Crystal record: Na4SrTe2F2 (P4/mmm)

The formula and the starting structure were drawn at random, so another structure may well be more stable.

Quantum ESPRESSO relaxed the cell in PBE+D3(BJ), with GBRV 1.5 ultrasoft PBE pseudopotentials, cutoffs of 45 Ry for the orbitals and 360 Ry for the density, and Gaussian smearing of 0.02 eV. That geometry also served for the hybrid HSE06@PBE (GPAW). A copy was also relaxed with the machine-learned potential PET-MAD-S 1.6+D3(BJ).

Computing times, on virtual CPUs of a shared server
Method | k-points | One run
PBE+D3(BJ) (Quantum ESPRESSO) | 5×5×2 | 3.4 min on 1 CPU
r2SCAN+D3(BJ) (VASP) | 5×5×2 | not given
HSE06@PBE (GPAW) | 3×3×1 | not given
PET-MAD-S 1.6+D3(BJ) | n/a | under 1 s on 1 CPU
One run is the wall time to compute the 9-atom cell from scratch, at fixed geometry with those k-points, plus any analysis of its bands, orbitals and charges, which differs between methods.

A machine-learned potential finds that this structure, once disturbed, distorts and gains at least 269 meV per atom. Spin-orbit coupling is left out of the properties listed below, though the crystal holds Te.

data_Na4SrTe2F2
_symmetry_space_group_name_H-M 'P4/mmm'
_symmetry_Int_Tables_number 123
_cell_length_a 4.56
_cell_length_b 4.56
_cell_length_c 12.862
_cell_angle_alpha 90
_cell_angle_beta 90
_cell_angle_gamma 90
loop_
_atom_site_label
_atom_site_fract_x
_atom_site_fract_y
_atom_site_fract_z
F1 0 0 0.1952
Na1 0 0.5 0.1492
Sr1 0.5 0.5 0.5
Te1 0.5 0.5 0
Te2 0 0 0.5

Band gap (eV): PBE+D3(BJ) gives 0.68, HSE06@PBE gives 1.40
Formation energy (eV/atom): PBE+D3(BJ) gives −1.601, PET-MAD-S 1.6+D3(BJ) gives −1.846
Volume per atom (Å³): PBE+D3(BJ) gives 29.72, PET-MAD-S 1.6+D3(BJ) gives 29.72
Harmonic-mean electron mass (m_e): PBE+D3(BJ) gives 0.375
Harmonic-mean hole mass (m_e): PBE+D3(BJ) gives 0.99

In PBE+D3(BJ) the gap is indirect; the valence edge is mainly Te p.

At 0 K, PBE+D3(BJ) finds a vibration that is very soft or unstable.